Relaxed point defects in La4Cu4O4SeS3 (P4mm)

Each is one defect in a periodic cell, named by the atoms that it adds and removes. Nearby atoms may have rearranged, and its site needn't be the most stable one. Unless it was free, the lattice is the bulk crystal's, which may come from another functional.

Cu in place of one O atom (Cu17La16O15S12Se4, charge +1), loosely relaxed in r2SCAN:
64
Lattice="-11.3236 0 0 0 -11.3236 0 -5.6618 -5.6618 8.5961" pbc="T T T"
La -2.807 -8.497 0.002
La -8.495 -2.809 0.002
La -8.528 -8.535 0.069
O -1.413 -1.411 1.13
O -4.229 -9.912 1.228
O -1.332 -9.917 1.221
O -7.099 -7.102 1.232
O -4.258 -7.076 1.229
O -1.446 -7.024 1.219
O -7.075 -4.258 1.229
O -4.256 -4.256 1.201
O -9.91 -4.231 1.225
O -1.419 -4.23 1.207
O -7.028 -1.446 1.227
O -4.231 -1.418 1.215
O -9.924 -1.331 1.212
O -7.113 -9.944 1.27
O -9.943 -7.111 1.266
Cu -10.601 -10.601 1.948
La -2.793 -11.323 2.446
La -11.328 -2.79 2.441
La -5.653 -8.489 2.486
La -8.492 -5.649 2.482
La -2.858 -5.619 2.479
La -5.622 -2.856 2.482
La -8.242 -11.466 2.679
La -11.463 -8.239 2.667
S -8.516 -8.5 4.106
S -2.839 -8.468 4.146
S -8.475 -2.84 4.145
S -2.825 -2.829 4.117
Se -11.33 -11.32 4.207
Se -5.587 -11.311 4.228
Se -5.667 -5.662 4.219
Se -11.337 -5.578 4.226
Cu -7.211 -7.211 5.54
Cu -9.819 -12.834 5.595
Cu -7.091 -12.835 5.632
Cu -4.161 -12.848 5.623
Cu -12.834 -9.796 5.611
Cu -9.815 -9.82 5.609
Cu -7.169 -9.834 5.586
Cu -9.852 -7.155 5.57
Cu -4.151 -7.163 5.584
Cu -4.149 -4.152 5.594
Cu -9.823 -4.137 5.636
Cu -7.166 -4.15 5.585
Cu -12.871 -12.874 5.669
Cu -4.115 -9.833 5.652
Cu -12.826 -7.102 5.658
Cu -12.865 -4.166 5.657
S -11.33 -14.154 6.939
S -14.137 -11.336 6.941
S -8.483 -11.343 6.898
S -11.325 -8.487 6.906
S -5.66 -8.515 6.89
S -8.513 -5.672 6.893
S -5.641 -14.182 6.952
S -14.186 -5.656 6.958
La -5.787 -5.795 8.23
La -11.345 -11.351 8.542
La -8.512 -8.511 8.544
La -5.657 -11.311 8.552
La -11.308 -5.66 8.558

Cu in place of one O atom (Cu17La16O15S12Se4, charge +3), loosely relaxed in r2SCAN:
64
Lattice="-11.3236 0 0 0 -11.3236 0 -5.6618 -5.6618 8.5961" pbc="T T T"
La -2.779 -8.487 0.011
La -8.482 -2.78 0.011
O -7.231 -9.901 1.234
O -4.212 -9.908 1.222
O -1.082 -9.949 1.218
O -9.898 -7.232 1.236
O -7.058 -7.062 1.177
O -4.23 -7.08 1.204
O -9.905 -4.213 1.225
O -7.079 -4.231 1.206
O -4.241 -4.241 1.214
O -1.399 -4.243 1.227
O -4.244 -1.4 1.229
O -1.367 -1.369 1.225
O -9.947 -1.074 1.217
O -1.405 -7.073 1.27
O -7.073 -1.405 1.274
Cu -11.274 -11.271 2.201
La -2.896 -11.34 2.502
La -5.662 -8.462 2.455
La -8.462 -5.659 2.457
La -2.863 -5.639 2.493
La -11.343 -2.893 2.501
La -5.642 -2.859 2.497
La -8.317 -11.399 2.666
La -11.407 -8.31 2.667
S -8.524 -8.528 4.085
S -2.821 -8.486 4.106
S -8.485 -2.82 4.103
S -2.816 -2.813 4.103
Se -5.632 -11.309 4.189
Se -5.678 -5.671 4.216
Se -11.321 -5.626 4.186
Se -11.295 -11.294 4.46
Cu -7.22 -7.221 5.524
Cu -4.102 -7.172 5.534
Cu -7.191 -4.104 5.537
Cu -4.133 -4.13 5.536
Cu -12.882 -12.88 5.642
Cu -7.074 -12.813 5.632
Cu -4.197 -12.82 5.591
Cu -7.143 -9.838 5.601
Cu -4.159 -9.823 5.612
Cu -12.815 -7.078 5.625
Cu -9.842 -7.144 5.586
Cu -12.82 -4.185 5.604
Cu -9.826 -4.163 5.615
Cu -9.7 -12.883 5.655
Cu -12.894 -9.716 5.671
Cu -9.726 -9.73 5.721
S -11.307 -14.17 6.925
S -5.627 -14.197 6.928
S -14.169 -11.321 6.926
S -8.433 -11.338 6.947
S -5.654 -8.502 6.88
S -11.335 -8.437 6.941
S -8.5 -5.669 6.878
S -14.191 -5.628 6.928
La -5.775 -5.781 8.077
La -14.045 -14.046 8.465
La -11.293 -11.299 8.51
La -5.648 -11.339 8.557
La -8.486 -8.486 8.589
La -11.334 -5.657 8.555

Cu in place of one O atom (Cu17La16O15S12Se4, charge +2, atomic moments summing to 0.5 μB), loosely relaxed in r2SCAN:
64
Lattice="-11.3236 0 0 0 -11.3236 0 -5.6618 -5.6618 8.5961" pbc="T T T"
La -2.784 -8.496 0.009
La -8.493 -2.786 0.009
O -1.405 -1.405 1.141
O -1.218 -9.963 1.238
O -7.154 -9.91 1.248
O -4.204 -9.912 1.229
O -9.906 -7.152 1.245
O -7.069 -7.072 1.212
O -4.236 -7.082 1.211
O -1.41 -7.061 1.242
O -4.251 -4.252 1.208
O -9.908 -4.208 1.227
O -7.079 -4.236 1.21
O -1.408 -4.24 1.215
O -7.06 -1.414 1.247
O -4.239 -1.41 1.222
O -9.962 -1.215 1.233
Cu -11.02 -11.019 2.154
La -2.831 -11.346 2.468
La -5.643 -8.474 2.47
La -8.473 -5.639 2.471
La -2.853 -5.633 2.479
La -5.635 -2.852 2.484
La -11.348 -2.829 2.461
La -11.393 -8.289 2.644
La -8.29 -11.398 2.651
S -8.521 -8.514 4.093
S -2.814 -8.465 4.117
S -8.481 -2.812 4.114
S -2.831 -2.836 4.112
Se -5.609 -11.31 4.194
Se -5.671 -5.664 4.216
Se -11.324 -5.601 4.186
Se -11.341 -11.329 4.406
Cu -7.217 -7.217 5.524
Cu -7.181 -4.105 5.544
Cu -9.748 -12.888 5.641
Cu -7.078 -12.809 5.633
Cu -4.187 -12.827 5.608
Cu -7.149 -9.849 5.59
Cu -4.144 -9.827 5.618
Cu -4.106 -7.16 5.551
Cu -12.8 -7.068 5.645
Cu -9.858 -7.136 5.571
Cu -12.833 -4.192 5.632
Cu -9.829 -4.158 5.619
Cu -4.146 -4.148 5.582
Cu -12.908 -12.913 5.669
Cu -9.764 -9.767 5.663
Cu -12.883 -9.721 5.652
S -11.322 -14.175 6.94
S -5.637 -14.188 6.945
S -14.161 -11.326 6.935
S -8.457 -11.34 6.926
S -11.326 -8.453 6.928
S -5.652 -8.504 6.872
S -8.502 -5.665 6.874
S -14.186 -5.641 6.955
La -5.783 -5.792 8.147
La -11.315 -11.324 8.526
La -14.096 -14.104 8.557
La -5.649 -11.317 8.554
La -8.503 -8.505 8.556
La -11.313 -5.655 8.561

Cu in place of one S atom (Cu17La16O16S11Se4, charge +1), loosely relaxed in r2SCAN:
64
Lattice="-11.3236 0 0 0 -11.3236 0 -5.6618 -5.6618 8.5961" pbc="T T T"
La -8.492 -8.493 0.012
O -4.242 -9.906 1.197
O -1.421 -9.914 1.201
O -4.236 -7.079 1.202
O -1.419 -7.077 1.205
O -4.245 -4.25 1.22
O -9.91 -4.245 1.204
O -7.077 -4.239 1.201
O -1.413 -4.247 1.217
O -9.907 -1.427 1.203
O -7.078 -1.421 1.199
O -4.247 -1.417 1.226
O -1.414 -1.415 1.222
O -9.902 -9.912 1.264
O -7.077 -9.911 1.265
O -9.907 -7.079 1.267
O -7.075 -7.085 1.264
La -8.497 -11.374 2.484
La -2.834 -11.316 2.474
La -11.373 -8.5 2.476
La -5.611 -8.489 2.479
La -2.83 -5.664 2.471
La -8.483 -5.614 2.477
La -11.32 -2.832 2.476
La -5.667 -2.838 2.471
S -2.826 -8.492 4.122
S -8.493 -2.833 4.122
S -2.832 -2.829 4.12
Se -11.314 -11.304 4.188
Se -5.681 -11.308 4.167
Cu -8.475 -8.511 4.247
Se -11.309 -5.676 4.169
Se -5.681 -5.674 4.19
Cu -12.823 -12.826 5.584
Cu -9.842 -12.841 5.577
Cu -7.144 -12.833 5.601
Cu -4.168 -12.818 5.585
Cu -9.865 -9.865 5.645
Cu -12.833 -9.823 5.594
Cu -4.154 -9.843 5.598
Cu -12.828 -7.141 5.608
Cu -9.861 -7.124 5.637
Cu -7.12 -7.121 5.646
Cu -4.148 -7.15 5.582
Cu -12.821 -4.164 5.592
Cu -9.844 -4.16 5.607
Cu -7.16 -4.152 5.593
Cu -4.159 -4.162 5.584
Cu -7.102 -9.886 5.662
S -11.326 -14.157 6.913
S -5.655 -14.157 6.91
S -14.152 -11.329 6.91
S -8.499 -11.315 6.877
S -11.293 -8.487 6.882
S -5.672 -8.49 6.878
S -14.151 -5.659 6.912
S -8.498 -5.692 6.882
La -8.489 -14.156 8.548
La -14.153 -8.495 8.547
La -11.334 -11.333 8.564
La -5.654 -11.338 8.556
La -8.493 -8.496 8.56
La -11.323 -5.66 8.554
La -5.649 -5.655 8.558

Cu in place of one S atom (Cu17La16O16S11Se4, charge -1), loosely relaxed in r2SCAN:
64
Lattice="-11.3236 0 0 0 -11.3236 0 -5.6618 -5.6618 8.5961" pbc="T T T"
La -11.298 -11.316 0.017
La -5.681 -11.327 0.029
O -9.929 -7.08 1.138
O -7.057 -7.077 1.14
O -9.926 -4.244 1.142
O -7.059 -4.241 1.148
O -4.245 -7.069 1.16
O -1.411 -7.074 1.166
O -4.246 -4.244 1.161
O -1.415 -4.245 1.156
O -9.893 -9.913 1.297
O -7.092 -9.913 1.288
O -4.26 -9.928 1.3
O -1.395 -9.928 1.299
O -9.896 -1.409 1.289
O -7.092 -1.407 1.289
O -4.253 -1.393 1.302
O -1.397 -1.392 1.297
La -8.493 -5.667 2.377
La -2.827 -5.655 2.403
La -11.314 -8.461 2.479
La -5.673 -8.463 2.467
La -11.317 -2.858 2.48
La -5.672 -2.849 2.474
La -8.491 -11.319 2.59
La -2.831 -11.319 2.561
S -8.478 -8.285 4.046
S -8.489 -3.013 4.035
S -2.837 -8.46 4.116
Se -11.366 -5.655 4.101
Se -5.611 -5.656 4.092
S -2.832 -2.854 4.109
Se -11.221 -11.329 4.38
Se -5.781 -11.314 4.385
Cu -7.129 -4.303 5.533
Cu -12.823 -12.883 5.597
Cu -4.172 -12.869 5.568
Cu -12.816 -9.757 5.572
Cu -4.159 -9.787 5.594
Cu -12.834 -7.079 5.589
Cu -4.149 -7.085 5.582
Cu -9.833 -7.01 5.551
Cu -7.109 -6.998 5.583
Cu -9.83 -4.323 5.578
Cu -12.845 -4.234 5.579
Cu -4.149 -4.243 5.59
Cu -9.72 -13.098 5.749
Cu -7.269 -9.542 5.747
Cu -7.266 -13.098 5.772
Cu -9.725 -9.552 5.765
Cu -8.493 -11.322 6.701
S -11.372 -14.283 6.913
S -5.595 -14.275 6.917
S -14.146 -11.327 6.874
S -11.376 -8.364 6.917
S -5.594 -8.378 6.922
S -14.15 -5.663 6.968
S -8.476 -5.66 6.985
La -5.683 -11.328 8.449
La -11.3 -11.32 8.454
La -14.153 -14.187 8.572
La -8.491 -14.208 8.589
La -14.151 -8.456 8.565
La -8.494 -8.434 8.575

Cu in place of one S atom (Cu17La16O16S11Se4, charge -3), loosely relaxed in r2SCAN:
64
Lattice="-11.3236 0 0 0 -11.3236 0 -5.6618 -5.6618 8.5961" pbc="T T T"
La -2.838 -2.825 0.014
La -2.83 -8.494 0.099
O -9.936 -9.929 1.128
O -7.046 -9.936 1.137
O -9.944 -7.051 1.117
O -7.049 -7.06 1.14
O -9.931 -4.243 1.182
O -7.05 -4.24 1.201
O -4.248 -4.25 1.226
O -1.414 -4.248 1.213
O -9.931 -1.42 1.196
O -7.055 -1.423 1.203
O -4.251 -1.416 1.245
O -1.416 -1.409 1.217
O -4.283 -9.914 1.333
O -1.386 -9.909 1.317
O -4.279 -7.071 1.321
O -1.374 -7.067 1.319
La -8.5 -11.304 2.419
La -8.494 -5.678 2.405
La -2.82 -11.327 2.521
La -11.225 -8.479 2.527
La -5.763 -8.504 2.538
La -2.834 -5.654 2.51
La -11.315 -2.829 2.463
La -5.674 -2.835 2.487
Cu -8.493 -8.493 3.897
S -2.825 -8.484 4.117
S -8.505 -2.834 4.072
S -2.827 -2.839 4.094
Se -11.355 -11.364 4.174
Se -5.65 -11.371 4.236
Se -11.339 -5.619 4.213
Se -5.643 -5.612 4.18
Cu -7.822 -10.396 5.305
Cu -9.111 -6.584 5.303
Cu -4.115 -7.055 5.546
Cu -7.222 -4.256 5.536
Cu -7.167 -12.919 5.597
Cu -4.154 -12.876 5.567
Cu -12.81 -12.813 5.596
Cu -9.834 -12.771 5.555
Cu -12.857 -9.907 5.553
Cu -4.141 -9.851 5.585
Cu -12.817 -7.132 5.59
Cu -4.144 -4.194 5.597
Cu -12.81 -4.126 5.566
Cu -9.856 -4.102 5.588
Cu -9.629 -8.883 5.893
Cu -7.33 -8.108 5.899
S -5.64 -14.187 6.911
S -11.344 -14.14 6.93
S -14.178 -11.377 6.922
S -5.424 -8.423 6.947
S -14.106 -5.621 6.933
S -11.525 -8.558 6.952
S -8.49 -11.648 7.128
S -8.524 -5.354 7.15
La -11.299 -11.332 8.532
La -5.693 -11.328 8.508
La -11.289 -5.659 8.541
La -5.688 -5.657 8.521
La -14.151 -14.153 8.579
La -14.146 -8.492 8.556

Cu in place of one S atom (Cu17La16O16S11Se4, charge -2, atomic moments summing to 0.5 μB), loosely relaxed in r2SCAN:
64
Lattice="-11.3236 0 0 0 -11.3236 0 -5.6618 -5.6618 8.5961" pbc="T T T"
La -11.302 -11.324 0.01
La -5.679 -11.323 0.006
O -7.05 -7.08 1.143
O -7.051 -4.243 1.148
O -9.917 -7.088 1.158
O -4.247 -7.069 1.171
O -1.399 -7.078 1.207
O -4.249 -4.251 1.175
O -9.916 -4.237 1.158
O -1.404 -4.244 1.206
O -9.888 -9.924 1.292
O -7.094 -9.924 1.292
O -4.266 -9.918 1.272
O -1.403 -9.919 1.257
O -9.885 -1.401 1.284
O -7.093 -1.399 1.288
O -4.265 -1.405 1.274
O -1.404 -1.405 1.255
La -8.489 -5.662 2.379
La -2.827 -5.658 2.412
La -2.826 -11.323 2.52
La -11.312 -8.482 2.479
La -5.676 -8.468 2.467
La -11.312 -2.837 2.477
La -5.676 -2.849 2.473
La -8.5 -11.323 2.613
S -8.494 -2.987 4.038
S -2.846 -8.457 4.101
S -8.491 -8.327 4.052
Se -11.359 -5.651 4.121
Se -5.635 -5.66 4.112
S -2.858 -2.867 4.093
Se -11.362 -11.335 4.216
Se -5.737 -11.318 4.312
Cu -12.815 -12.879 5.576
Cu -4.172 -12.867 5.563
Cu -12.798 -9.771 5.553
Cu -4.155 -9.79 5.585
Cu -12.844 -7.084 5.588
Cu -4.137 -7.083 5.57
Cu -9.833 -7.046 5.555
Cu -7.138 -7.035 5.583
Cu -9.827 -4.253 5.581
Cu -7.154 -4.269 5.558
Cu -12.86 -4.219 5.564
Cu -4.145 -4.244 5.59
Cu -9.714 -13.016 5.801
Cu -9.716 -9.597 5.828
Cu -7.224 -9.566 5.805
Cu -7.233 -13.066 5.853
Cu -8.446 -11.304 6.804
S -11.401 -14.278 6.905
S -5.568 -14.286 6.925
S -14.148 -11.331 6.872
S -11.404 -8.373 6.907
S -5.562 -8.364 6.926
S -14.149 -5.661 6.971
S -8.494 -5.663 6.97
La -11.28 -11.32 8.43
La -5.682 -11.322 8.45
La -14.152 -14.185 8.579
La -8.481 -14.167 8.568
La -14.15 -8.465 8.576
La -8.483 -8.482 8.566

Cu in place of one S atom (Cu17La16O16S11Se4, charge -4, atomic moments summing to 0.5 μB), loosely relaxed in r2SCAN:
64
Lattice="-11.3236 0 0 0 -11.3236 0 -5.6618 -5.6618 8.5961" pbc="T T T"
La -8.488 -8.492 0.004
La -2.83 -8.498 0.096
O -9.944 -9.937 1.127
O -7.039 -9.937 1.14
O -9.941 -7.047 1.125
O -7.036 -7.045 1.128
O -9.93 -4.243 1.214
O -7.048 -4.238 1.228
O -4.239 -4.233 1.196
O -1.419 -4.238 1.181
O -9.934 -1.417 1.232
O -7.054 -1.415 1.229
O -4.243 -1.416 1.219
O -1.425 -1.417 1.196
O -4.268 -9.925 1.326
O -1.401 -9.926 1.309
O -4.262 -7.055 1.307
O -1.391 -7.055 1.311
La -8.484 -5.705 2.445
La -8.501 -11.272 2.458
La -2.825 -11.341 2.516
La -11.233 -8.485 2.538
La -2.832 -5.634 2.496
La -11.335 -2.832 2.466
La -5.655 -2.828 2.485
La -5.752 -8.493 2.551
Cu -8.486 -8.491 3.879
S -2.833 -8.486 4.13
S -8.508 -2.842 4.089
S -2.829 -2.843 4.083
Se -11.382 -11.393 4.181
Se -5.622 -11.382 4.235
Se -11.374 -5.609 4.21
Se -5.595 -5.583 4.18
Cu -7.847 -10.37 5.326
Cu -9.083 -6.601 5.311
Cu -9.817 -12.761 5.549
Cu -7.225 -4.291 5.519
Cu -7.16 -12.911 5.587
Cu -4.147 -12.877 5.569
Cu -12.831 -12.831 5.597
Cu -12.82 -9.887 5.564
Cu -4.155 -9.834 5.604
Cu -12.822 -7.155 5.598
Cu -4.159 -7.082 5.571
Cu -4.136 -4.181 5.622
Cu -12.83 -4.135 5.58
Cu -9.87 -4.136 5.582
Cu -9.738 -8.9 5.756
Cu -7.227 -8.075 5.768
S -5.638 -14.183 6.914
S -11.346 -14.144 6.924
S -14.173 -11.371 6.921
S -14.119 -5.633 6.941
S -11.53 -8.538 7.007
S -5.43 -8.442 7.01
S -8.477 -11.639 7.124
S -8.522 -5.364 7.151
La -11.295 -11.32 8.529
La -5.679 -11.337 8.522
La -8.5 -8.481 8.533
La -11.297 -5.654 8.543
La -5.682 -5.663 8.527
La -14.148 -8.487 8.59

Cu in place of one Se atom (Cu17La16O16S12Se3, charge +1), loosely relaxed in r2SCAN:
64
Lattice="-11.3236 0 0 0 -11.3236 0 -5.6618 -5.6618 8.5961" pbc="T T T"
O -7.074 -9.915 1.214
O -4.254 -9.912 1.212
O -9.915 -7.073 1.211
O -7.081 -7.082 1.221
O -4.246 -7.081 1.215
O -1.417 -7.073 1.215
O -9.917 -4.252 1.209
O -1.412 -4.252 1.214
O -7.084 -4.242 1.224
O -4.248 -4.246 1.219
O -7.075 -1.411 1.211
O -4.253 -1.414 1.211
O -9.912 -9.917 1.268
O -1.415 -9.917 1.271
O -9.917 -1.411 1.269
O -1.412 -1.415 1.269
La -8.47 -11.324 2.497
La -2.864 -11.326 2.496
La -11.324 -8.467 2.489
La -5.665 -8.49 2.473
La -8.494 -5.663 2.468
La -2.838 -5.659 2.471
La -11.325 -2.86 2.498
La -5.662 -2.834 2.472
S -8.519 -8.516 4.137
S -2.808 -8.517 4.125
S -8.52 -2.806 4.122
S -2.81 -2.805 4.138
Se -5.668 -11.323 4.181
Se -11.329 -5.662 4.182
Se -5.666 -5.66 4.197
Cu -11.326 -11.321 4.421
Cu -12.823 -12.818 5.585
Cu -9.823 -12.825 5.588
Cu -7.126 -12.841 5.61
Cu -4.206 -12.83 5.592
Cu -12.823 -9.825 5.59
Cu -9.829 -9.825 5.585
Cu -7.124 -9.809 5.595
Cu -4.199 -9.811 5.615
Cu -7.162 -7.166 5.591
Cu -4.159 -7.166 5.591
Cu -12.84 -7.13 5.618
Cu -9.82 -7.124 5.594
Cu -12.84 -4.201 5.595
Cu -9.81 -4.201 5.609
Cu -7.167 -4.158 5.598
Cu -4.159 -4.163 5.592
S -5.658 -14.164 6.926
S -11.327 -14.121 6.853
S -14.117 -11.323 6.859
S -8.529 -11.322 6.854
S -11.325 -8.534 6.861
S -5.659 -8.487 6.926
S -14.162 -5.666 6.926
S -8.486 -5.668 6.925
La -5.667 -11.324 8.539
La -11.327 -5.663 8.537
La -14.163 -14.163 8.588
La -8.48 -14.168 8.586
La -11.329 -11.324 8.554
La -14.163 -8.488 8.586
La -8.487 -8.492 8.585
La -5.664 -5.662 8.586

Cu in place of one Se atom (Cu17La16O16S12Se3, charge -1), loosely relaxed in r2SCAN:
64
Lattice="-11.3236 0 0 0 -11.3236 0 -5.6618 -5.6618 8.5961" pbc="T T T"
La -11.323 -11.326 0.03
La -8.522 -8.482 0.003
La -11.327 -5.663 0.075
O -7.063 -9.895 1.168
O -4.266 -9.891 1.167
O -7.077 -7.061 1.184
O -4.253 -7.062 1.178
O -7.076 -4.254 1.177
O -4.249 -4.255 1.177
O -7.062 -1.424 1.158
O -4.265 -1.429 1.157
O -9.917 -9.915 1.299
O -1.416 -9.909 1.286
O -9.912 -7.096 1.321
O -1.417 -7.098 1.326
O -9.909 -4.226 1.313
O -1.414 -4.224 1.317
O -9.914 -1.412 1.29
O -1.41 -1.412 1.295
La -5.665 -8.476 2.435
La -5.667 -2.838 2.429
La -8.453 -11.325 2.49
La -2.88 -11.326 2.481
La -8.475 -5.66 2.506
La -2.857 -5.657 2.503
La -11.331 -8.525 2.597
La -11.32 -2.795 2.592
S -8.395 -8.461 4.143
S -2.95 -8.437 4.135
S -8.37 -2.88 4.134
S -2.95 -2.875 4.144
Se -5.657 -11.323 4.156
Se -11.325 -5.657 4.249
Se -5.669 -5.66 4.151
Cu -11.321 -11.333 4.376
Cu -9.552 -12.56 5.299
Cu -13.111 -10.127 5.279
Cu -13.06 -12.591 5.366
Cu -9.592 -10.099 5.397
Cu -4.301 -12.861 5.645
Cu -7.026 -9.78 5.641
Cu -12.828 -7.264 5.62
Cu -9.816 -7.234 5.61
Cu -7.141 -7.094 5.627
Cu -4.201 -7.089 5.621
Cu -7.128 -4.22 5.637
Cu -4.199 -4.242 5.64
Cu -12.866 -4.108 5.641
Cu -9.818 -4.05 5.63
Cu -7.013 -12.865 5.659
Cu -4.302 -9.776 5.656
S -11.354 -14.001 6.722
S -11.308 -8.667 6.721
S -14.13 -5.681 6.938
S -8.517 -5.658 6.924
S -5.651 -14.241 7.003
S -14.371 -11.316 7.017
S -8.25 -11.328 7.021
S -5.664 -8.408 6.993
La -11.323 -11.324 8.463
La -11.324 -5.656 8.496
La -8.467 -14.138 8.59
La -14.187 -8.505 8.586
La -8.461 -8.504 8.588

Cu in place of one Se atom (Cu17La16O16S12Se3, charge -3), loosely relaxed in r2SCAN:
64
Lattice="-11.3236 0 0 0 -11.3236 0 -5.6618 -5.6618 8.5961" pbc="T T T"
La -8.501 -8.475 0.007
La -2.821 -8.484 0.007
La -11.335 -5.678 0.032
O -7.062 -7.034 1.191
O -4.265 -7.038 1.171
O -7.061 -4.251 1.186
O -4.271 -4.259 1.179
O -9.911 -1.395 1.223
O -7.078 -1.417 1.243
O -4.249 -1.419 1.248
O -1.417 -1.398 1.226
O -9.919 -9.89 1.265
O -7.087 -9.875 1.267
O -4.238 -9.88 1.254
O -1.408 -9.889 1.267
O -9.906 -7.085 1.305
O -1.436 -7.087 1.302
O -9.897 -4.239 1.256
O -1.447 -4.245 1.258
La -8.506 -11.319 2.507
La -2.816 -11.323 2.511
La -5.652 -8.456 2.468
La -2.858 -5.655 2.494
La -8.478 -5.648 2.491
La -11.329 -2.813 2.475
La -5.662 -2.837 2.469
La -11.333 -8.538 2.628
S -8.34 -8.356 4.147
S -8.359 -2.945 4.139
S -2.938 -2.926 4.129
Se -5.662 -11.343 4.207
S -2.956 -8.396 4.19
Se -11.321 -5.662 4.231
Se -5.66 -5.637 4.163
Cu -11.321 -11.148 4.279
Cu -9.96 -12.875 4.968
Cu -12.493 -12.98 5.105
Cu -9.443 -10.256 5.229
Cu -13.254 -10.474 5.266
Cu -9.898 -7.423 5.539
Cu -7.291 -12.798 5.646
Cu -3.967 -12.755 5.589
Cu -7 -9.74 5.609
Cu -4.311 -9.732 5.635
Cu -12.817 -7.269 5.603
Cu -4.18 -7.041 5.64
Cu -12.824 -4.16 5.62
Cu -7.173 -7.03 5.679
Cu -7.115 -4.191 5.671
Cu -4.209 -4.167 5.672
Cu -9.879 -4.086 5.673
S -5.657 -14.138 6.956
S -8.317 -11.224 7.026
S -5.673 -8.373 7.004
S -11.341 -8.328 7.043
S -14.185 -5.622 6.984
S -8.483 -5.602 6.983
S -11.393 -14.252 7.061
S -14.359 -11.232 7.097
La -11.338 -11.303 8.443
La -11.329 -16.969 8.576
La -5.667 -16.944 8.589
La -14.146 -8.482 8.575
La -8.508 -8.483 8.575

Cu in place of one Se atom (Cu17La16O16S12Se3, charge -2, atomic moments summing to 0.5 μB), loosely relaxed in r2SCAN:
64
Lattice="-11.3236 0 0 0 -11.3236 0 -5.6618 -5.6618 8.5961" pbc="T T T"
La -11.323 -11.327 0.013
La -11.324 -5.664 0.076
O -7.069 -9.899 1.217
O -4.258 -9.9 1.217
O -7.077 -7.059 1.181
O -4.252 -7.065 1.176
O -7.075 -4.264 1.168
O -4.254 -4.265 1.173
O -7.068 -1.437 1.189
O -4.262 -1.439 1.195
O -9.915 -9.904 1.258
O -1.417 -9.901 1.253
O -9.898 -7.085 1.298
O -1.43 -7.086 1.301
O -9.906 -4.223 1.306
O -1.423 -4.226 1.312
O -9.919 -1.409 1.283
O -1.408 -1.412 1.286
La -5.663 -8.46 2.448
La -5.669 -2.864 2.439
La -8.486 -11.309 2.497
La -2.848 -11.314 2.489
La -8.478 -5.657 2.498
La -2.859 -5.664 2.493
La -11.329 -8.516 2.584
La -11.32 -2.777 2.607
Se -5.668 -11.329 4.141
S -8.379 -8.416 4.128
S -2.957 -8.405 4.15
Se -11.326 -5.657 4.244
Se -5.666 -5.67 4.161
S -8.389 -2.905 4.16
S -2.962 -2.921 4.16
Cu -11.319 -11.302 4.285
Cu -13.039 -12.554 5.208
Cu -9.548 -12.468 5.218
Cu -13.054 -10.071 5.213
Cu -9.694 -9.968 5.322
Cu -4.267 -12.828 5.619
Cu -7.089 -9.826 5.61
Cu -12.805 -7.249 5.643
Cu -9.823 -7.22 5.625
Cu -7.15 -4.249 5.635
Cu -12.812 -4.006 5.611
Cu -9.842 -3.986 5.632
Cu -7.024 -12.869 5.656
Cu -4.28 -9.827 5.652
Cu -7.12 -7.125 5.66
Cu -4.207 -7.116 5.662
Cu -4.181 -4.267 5.673
S -11.297 -8.603 6.818
S -11.338 -14.257 7.012
S -5.65 -14.234 6.98
S -14.324 -11.335 7.01
S -8.3 -11.348 7.006
S -5.671 -8.476 6.99
S -14.148 -5.706 6.959
S -8.486 -5.693 6.952
La -11.318 -11.34 8.45
La -11.325 -5.654 8.514
La -14.171 -14.153 8.586
La -8.482 -14.146 8.581
La -14.185 -8.501 8.591
La -8.473 -8.505 8.594

Cu in place of one Se atom (Cu17La16O16S12Se3, charge -4, atomic moments summing to 0.5 μB), loosely relaxed in r2SCAN:
64
Lattice="-11.3236 0 0 0 -11.3236 0 -5.6618 -5.6618 8.5961" pbc="T T T"
La -5.66 -11.308 0.016
La -11.334 -5.671 0.057
O -9.898 -9.872 1.204
O -1.428 -9.868 1.204
O -7.06 -7.034 1.193
O -4.261 -7.044 1.175
O -4.267 -4.251 1.185
O -7.058 -4.247 1.189
O -9.893 -1.407 1.166
O -1.432 -1.409 1.166
O -7.085 -9.873 1.287
O -4.238 -9.874 1.276
O -9.893 -7.073 1.308
O -1.442 -7.079 1.304
O -9.886 -4.231 1.277
O -1.447 -4.234 1.276
O -7.077 -1.419 1.269
O -4.246 -1.423 1.275
La -8.55 -11.311 2.523
La -2.768 -11.316 2.526
La -5.656 -8.453 2.481
La -2.858 -5.653 2.493
La -8.471 -5.647 2.503
La -11.325 -2.768 2.481
La -5.661 -2.84 2.486
La -11.327 -8.567 2.611
Cu -11.344 -11.183 4.083
S -8.37 -8.373 4.137
S -8.372 -2.932 4.148
S -2.928 -2.925 4.133
Se -5.666 -11.331 4.21
S -2.928 -8.422 4.179
Se -11.322 -5.663 4.22
Se -5.659 -5.647 4.17
Cu -9.976 -12.814 4.993
Cu -12.454 -12.945 5.145
Cu -9.585 -10.32 5.315
Cu -13.13 -10.526 5.364
Cu -9.919 -7.441 5.541
Cu -3.912 -12.708 5.569
Cu -7.077 -9.753 5.6
Cu -4.267 -9.772 5.631
Cu -12.809 -7.271 5.602
Cu -4.163 -7.072 5.617
Cu -12.809 -4.148 5.614
Cu -7.314 -12.779 5.659
Cu -7.208 -7.041 5.672
Cu -7.117 -4.191 5.669
Cu -4.207 -4.16 5.675
Cu -9.911 -4.047 5.656
S -5.658 -14.134 6.942
S -5.673 -8.39 6.966
S -14.175 -5.636 6.958
S -8.502 -5.605 6.959
S -11.393 -14.282 7.102
S -14.374 -11.236 7.143
S -8.296 -11.223 7.076
S -11.345 -8.317 7.066
La -11.326 -11.306 8.434
La -5.664 -16.94 8.577
La -14.156 -14.132 8.595
La -8.488 -14.14 8.585
La -14.139 -8.479 8.567
La -8.514 -8.482 8.566
